Relaxed structures: P63/mmc Ru(0001) on R-3c FeBO3(0001)

6 cells of Ru(0001) on 2 of FeBO3(0001), with [1-100] along [11-20]; the film is strained by −1.3% and −1.3% in the plane and +0.8% along its normal. The learned potential PET-MAD placed the film on the substrate, for up to three pairs of terminations. DFT then relaxed up to 6 Å on each side of the interface, with the rest of the substrate held and the rest of the film rigid, and the same atoms of each slab alone.

The interface (16 B, 16 Fe, 48 O and 36 Ru atoms), relaxed in r2SCAN+rVV10:
116
Lattice="-2.307 3.9958 0 -6.9208 -3.9958 0 0 0 44.8" pbc="T T F"
O -1.471 -0.332 6.733
B -2.377 3.881 6.739
O -6.408 -2.88 6.753
O -8.521 -1.221 6.805
Fe -7.072 -1.555 7.829
Fe -2.186 -1.196 8.109
O -5.548 1.364 8.731
B -4.644 -2.636 8.853
O -5.324 -1.423 8.857
O -3.098 0.2 9.014
O -7.568 0.161 9.073
B -2.323 1.338 9.136
O -0.964 1.27 9.167
O -2.969 2.539 9.21
Fe -4.679 -0.027 10.16
Fe -9.154 0.024 10.265
O -3.705 -1.357 11.305
O -6.21 -2.509 11.39
O -8.282 -1.319 11.425
B -6.909 -1.323 11.4
B -2.321 -1.339 11.383
O -6.221 -0.128 11.36
O -1.63 -0.144 11.404
O -3.958 1.449 11.374
Fe -4.614 -2.664 12.546
Fe -2.307 1.332 12.546
O -5.303 -1.194 13.745
O -7.849 0 13.745
B -4.614 0 13.745
O -3.235 0 13.745
B 0 0 13.745
O -5.303 1.194 13.745
O -0.689 1.194 13.745
O -2.996 2.802 13.745
Fe -6.921 -1.332 14.943
Fe -2.307 -1.332 14.943
O -5.993 -2.664 16.141
B -4.614 -2.664 16.141
O -3.925 -1.47 16.141
O -6.231 0.138 16.141
O -1.617 0.138 16.141
O -3.686 1.332 16.141
B -2.307 1.332 16.141
O -1.617 2.526 16.141
Fe -4.614 0 17.339
Fe 0 0 17.339
O -7.61 -2.526 18.537
B -6.921 -1.332 18.537
O -5.542 -1.332 18.537
B -2.307 -1.332 18.537
O -7.61 -0.138 18.537
O -2.996 -0.138 18.537
O -5.303 1.47 18.537
O -3.235 2.664 18.537
Fe -4.614 -2.664 19.735
Fe -2.307 1.332 19.735
O -6.258 -2.812 20.89
O -3.948 -1.197 20.949
O -5.991 0.017 20.928
B -4.615 0.006 20.938
O -1.401 -0.007 20.925
B -0.03 -0.007 20.895
O -1.641 2.805 20.908
O -3.914 1.181 20.975
Fe -6.927 -1.349 22.041
Fe -2.355 -1.325 22.136
O -7.598 0.137 23.206
O -1.001 1.338 23.246
B -4.635 -2.646 23.306
O -5.371 -1.498 23.308
O -3.082 2.494 23.327
B -2.369 1.319 23.379
O -5.583 1.407 23.418
O -3.008 0.122 23.559
Fe -9.199 -0.005 24.244
Fe -4.714 0.001 24.482
O -6.326 -0.271 25.546
O -1.589 2.673 25.523
O -6.535 -2.662 25.586
B -7.125 -1.406 25.602
Ru -6.462 -2.772 27.634
Ru -4.112 -1.411 27.597
Ru -6.417 -0.053 27.608
Ru -1.886 -0.135 27.595
Ru -4.144 1.223 27.562
Ru -1.888 2.57 27.58
Ru -7.242 -1.424 29.649
Ru -2.623 -1.429 29.64
Ru -4.918 -0.094 29.646
Ru -2.629 1.227 29.64
Ru -4.923 -2.757 29.662
Ru -0.328 -0.106 29.653
Ru -6.48 -2.752 31.784
Ru -4.175 -1.424 31.796
Ru -6.48 -0.094 31.784
Ru -1.862 -0.087 31.794
Ru -4.168 1.241 31.788
Ru -1.86 2.573 31.781
Ru -4.935 -2.765 33.96
Ru -7.242 -1.433 33.96
Ru -2.628 -1.433 33.96
Ru -4.935 -0.101 33.96
Ru -0.321 -0.101 33.96
Ru -2.628 1.23 33.96
Ru -6.472 -2.766 36.122
Ru -4.165 -1.434 36.122
Ru -6.472 -0.102 36.122
Ru -1.859 -0.102 36.122
Ru -4.165 1.23 36.122
Ru -1.859 2.561 36.122
Ru -4.933 -2.764 38.189
Ru -7.24 -1.433 38.189
Ru -2.627 -1.433 38.189
Ru -4.933 -0.101 38.189
Ru -0.32 -0.101 38.189
Ru -2.627 1.231 38.189

The slab of R-3c FeBO3(0001) alone (16 B, 16 Fe and 48 O atoms), relaxed in r2SCAN+rVV10:
80
Lattice="-2.307 3.9958 0 -6.9208 -3.9958 0 0 0 32" pbc="T T F"
O -6.408 -2.88 6.615
O -1.471 -0.332 6.595
B -2.377 3.881 6.601
O -8.521 -1.221 6.667
Fe -7.072 -1.555 7.69
Fe -2.186 -1.196 7.971
O -5.548 1.364 8.593
B -4.644 -2.636 8.715
O -5.324 -1.423 8.719
O -7.568 0.161 8.935
O -3.098 0.2 8.876
B -2.323 1.338 8.998
O -0.964 1.27 9.029
O -2.969 2.539 9.072
Fe -4.679 -0.027 10.022
Fe -9.154 0.024 10.127
O -3.705 -1.357 11.166
B -2.321 -1.339 11.245
O -6.221 -0.128 11.222
O -3.958 1.449 11.236
O -6.21 -2.509 11.252
O -8.282 -1.319 11.287
B -6.909 -1.323 11.262
O -1.63 -0.144 11.265
Fe -4.614 -2.664 12.408
Fe -2.307 1.332 12.408
O -5.303 -1.194 13.606
O -7.849 0 13.606
B -4.614 0 13.606
O -3.235 0 13.606
B 0 0 13.606
O -5.303 1.194 13.606
O -0.689 1.194 13.606
O -2.996 2.802 13.606
Fe -6.921 -1.332 14.805
Fe -2.307 -1.332 14.805
O -5.993 -2.664 16.003
B -4.614 -2.664 16.003
O -3.925 -1.47 16.003
O -6.231 0.138 16.003
O -1.617 0.138 16.003
O -3.686 1.332 16.003
B -2.307 1.332 16.003
O -1.617 2.526 16.003
Fe -4.614 0 17.201
Fe 0 0 17.201
O -7.61 -2.526 18.399
B -6.921 -1.332 18.399
O -5.542 -1.332 18.399
B -2.307 -1.332 18.399
O -7.61 -0.138 18.399
O -2.996 -0.138 18.399
O -5.303 1.47 18.399
O -3.235 2.664 18.399
Fe -4.614 -2.664 19.597
Fe -2.307 1.332 19.597
O -6.245 -2.808 20.741
O -3.901 -1.18 20.806
O -5.976 0.008 20.772
B -4.601 0.006 20.801
O -1.386 0.006 20.792
B -0.011 0.003 20.76
O -1.644 2.804 20.764
O -3.902 1.198 20.86
Fe -6.978 -1.381 21.93
Fe -2.241 -1.274 22.038
O -5.33 -1.481 23.048
B -4.611 -2.646 23.093
O -7.549 0.147 23.065
O -0.941 1.323 23.148
O -5.552 1.429 23.2
B -2.296 1.354 23.323
O -3.014 2.533 23.313
O -2.974 0.147 23.452
Fe -4.761 -0.033 24.16
Fe -9.006 0.019 24.395
O -6.295 -2.592 25.506
B -6.82 -1.342 25.54
O -8.172 -1.197 25.493
O -5.911 -0.274 25.512

The strained slab of P63/mmc Ru(0001) alone (36 Ru atoms), relaxed in r2SCAN+rVV10:
36
Lattice="-2.307 3.9958 0 -6.9208 -3.9958 0 0 0 24" pbc="T T F"
Ru -6.508 -2.768 6.684
Ru -4.201 -1.436 6.684
Ru -6.508 -0.104 6.684
Ru -1.894 -0.105 6.684
Ru -4.201 1.227 6.684
Ru -1.894 2.559 6.684
Ru -4.971 -2.768 8.754
Ru -7.278 -1.436 8.754
Ru -2.664 -1.436 8.754
Ru -4.971 -0.104 8.754
Ru -0.357 -0.104 8.754
Ru -2.664 1.228 8.754
Ru -6.512 -2.763 10.896
Ru -4.205 -1.431 10.896
Ru -6.512 -0.099 10.896
Ru -1.898 -0.099 10.896
Ru -4.205 1.233 10.896
Ru -1.898 2.565 10.896
Ru -4.97 -2.77 13.066
Ru -7.277 -1.438 13.066
Ru -2.663 -1.438 13.066
Ru -4.97 -0.106 13.066
Ru -0.356 -0.106 13.066
Ru -2.663 1.226 13.066
Ru -6.507 -2.771 15.227
Ru -4.2 -1.439 15.227
Ru -6.507 -0.107 15.227
Ru -1.893 -0.107 15.227
Ru -4.2 1.225 15.227
Ru -1.893 2.557 15.227
Ru -4.968 -2.769 17.295
Ru -7.275 -1.437 17.295
Ru -2.661 -1.437 17.295
Ru -4.968 -0.105 17.295
Ru -0.354 -0.105 17.295
Ru -2.661 1.227 17.295
